Relaxed structures: Fddd TiSi2(001) on Im-3m Fe(110)

3 cells of TiSi2(001) on 10 of Fe(110), with [100] along [1-13]; the film is strained by −0.2% and −2.0% in the plane and +0.8% along its normal. The learned potential PET-MAD placed the film on the substrate, for up to three pairs of terminations. DFT then relaxed up to 6 Å on each side of the interface, with the rest of the substrate held and the rest of the film rigid, and the same atoms of each slab alone.

The interface (60 Fe, 36 Si and 18 Ti atoms), relaxed in r2SCAN+rVV10:
114
Lattice="0.8242 4.6621 0 -12.3623 0 0 0 0 35.84" pbc="T T F"
Fe -11.538 1.166 6.511
Fe -9.066 1.166 6.511
Fe -6.593 1.166 6.511
Fe -4.121 1.166 6.511
Fe -1.648 1.166 6.511
Fe -9.89 3.497 6.511
Fe -7.417 3.497 6.511
Fe -4.945 3.497 6.511
Fe -2.473 3.497 6.511
Fe 0 3.497 6.511
Fe -9.89 0 8.53
Fe -7.417 0 8.53
Fe -4.945 0 8.53
Fe -2.473 0 8.53
Fe 0 0 8.53
Fe -10.714 2.331 8.53
Fe -8.242 2.331 8.53
Fe -5.769 2.331 8.53
Fe -3.297 2.331 8.53
Fe -0.824 2.331 8.53
Fe -11.538 1.166 10.549
Fe -9.066 1.166 10.549
Fe -6.593 1.166 10.549
Fe -4.121 1.166 10.549
Fe -1.648 1.166 10.549
Fe -9.89 3.497 10.549
Fe -7.417 3.497 10.549
Fe -4.945 3.497 10.549
Fe -2.473 3.497 10.549
Fe 0 3.497 10.549
Fe -7.416 0.005 12.571
Fe -4.945 0.007 12.567
Fe -2.473 0.001 12.561
Fe -10.712 2.326 12.567
Fe -8.242 2.332 12.58
Fe -5.771 2.338 12.568
Fe -3.297 2.336 12.563
Fe -0.824 2.329 12.562
Fe -9.067 4.66 12.571
Fe 0.823 4.658 12.566
Fe -11.544 1.15 14.582
Fe -9.061 1.163 14.598
Fe -6.584 1.195 14.588
Fe -4.123 1.185 14.591
Fe -1.657 1.156 14.57
Fe -9.901 3.471 14.588
Fe -7.424 3.503 14.597
Fe -4.938 3.519 14.584
Fe -2.464 3.514 14.571
Fe 0 3.483 14.588
Fe -4.906 0.039 16.607
Fe -2.472 0.008 16.65
Fe -7.373 0.075 16.574
Fe -10.739 2.243 16.65
Fe -0.844 2.318 16.555
Fe -5.745 2.431 16.642
Fe -3.266 2.357 16.555
Fe -9.122 4.591 16.571
Fe 0.781 4.633 16.596
Fe -8.243 2.336 16.682
Si -1.581 1.14 18.536
Si -2.586 3.603 18.542
Si -11.301 0.674 18.584
Si -5.228 4.08 18.599
Ti -8.67 0.062 18.706
Ti -4.31 1.508 18.691
Si -6.952 2.048 18.669
Si -9.558 2.732 18.654
Ti 0.145 3.239 18.688
Si -3.764 0.254 20.806
Ti -6.474 0.787 20.802
Si -9.179 1.395 20.811
Si -11.751 1.871 20.799
Ti -2.079 2.377 20.77
Si -4.767 2.887 20.801
Si -7.347 3.375 20.811
Ti -10.048 3.978 20.797
Si -0.395 4.501 20.805
Si -9.957 0.299 22.942
Si -2.988 1.358 22.932
Si -5.573 1.84 22.943
Si -10.948 2.923 22.942
Si -1.171 3.403 22.932
Si -6.563 4.464 22.945
Ti -0.29 0.835 22.951
Ti -8.26 2.381 22.965
Ti -3.869 3.927 22.952
Ti -2.491 0.049 25.058
Si -5.184 0.589 25.07
Si -7.764 1.066 25.07
Ti -10.458 1.603 25.058
Si -0.789 2.143 25.07
Si -3.369 2.62 25.07
Ti -6.062 3.158 25.058
Si -8.755 3.697 25.07
Si -11.336 4.174 25.07
Ti -8.675 0.053 27.216
Si -11.36 0.567 27.186
Si -1.594 1.094 27.184
Ti -4.279 1.607 27.216
Si -6.965 2.121 27.186
Si -9.561 2.648 27.184
Ti 0.116 3.161 27.216
Si -2.569 3.675 27.186
Si -5.166 4.202 27.184
Si -3.779 0.211 29.299
Ti -6.479 0.828 29.327
Si -9.18 1.447 29.298
Si -11.746 1.765 29.299
Ti -2.083 2.382 29.327
Si -4.785 3.001 29.298
Si -7.351 3.319 29.299
Ti -10.05 3.936 29.327
Si -0.389 4.555 29.298

The strained slab of Fddd TiSi2(001) alone (36 Si and 18 Ti atoms), relaxed in r2SCAN+rVV10:
54
Lattice="0.8242 4.6621 0 -12.3623 0 0 0 0 24" pbc="T T F"
Ti -8.675 0.049 6.653
Si -11.378 0.634 6.671
Si -1.578 1.018 6.671
Ti -4.28 1.603 6.653
Si -6.982 2.188 6.671
Si -9.545 2.572 6.671
Ti 0.116 3.157 6.653
Si -2.586 3.742 6.671
Si -5.149 4.126 6.671
Si -3.787 0.3 8.802
Ti -6.477 0.826 8.775
Si -9.167 1.352 8.802
Si -11.754 1.854 8.802
Ti -2.082 2.38 8.775
Si -4.772 2.906 8.802
Si -7.358 3.408 8.802
Ti -10.048 3.934 8.775
Si -0.376 4.46 8.802
Si -9.969 0.289 10.934
Ti -0.295 0.826 10.944
Si -2.984 1.363 10.935
Si -5.574 1.843 10.934
Ti -8.262 2.38 10.944
Si -10.95 2.917 10.935
Si -1.178 3.397 10.934
Ti -3.867 3.934 10.944
Si -6.555 4.471 10.935
Ti -2.492 0.048 13.043
Ti -10.459 1.602 13.043
Ti -6.064 3.156 13.043
Si -5.185 0.588 13.056
Si -7.766 1.065 13.056
Si -0.79 2.142 13.056
Si -3.37 2.619 13.056
Si -8.757 3.696 13.056
Si -11.337 4.173 13.056
Ti -8.676 0.052 15.201
Si -11.361 0.566 15.171
Si -1.596 1.093 15.17
Ti -4.281 1.606 15.201
Si -6.966 2.12 15.171
Si -9.563 2.647 15.17
Ti 0.115 3.16 15.201
Si -2.571 3.674 15.171
Si -5.167 4.201 15.17
Si -3.781 0.21 17.284
Ti -6.48 0.827 17.312
Si -9.181 1.446 17.283
Si -11.747 1.764 17.284
Ti -2.085 2.381 17.312
Si -4.786 3 17.283
Si -7.352 3.318 17.284
Ti -10.052 3.935 17.312
Si -0.39 4.554 17.283
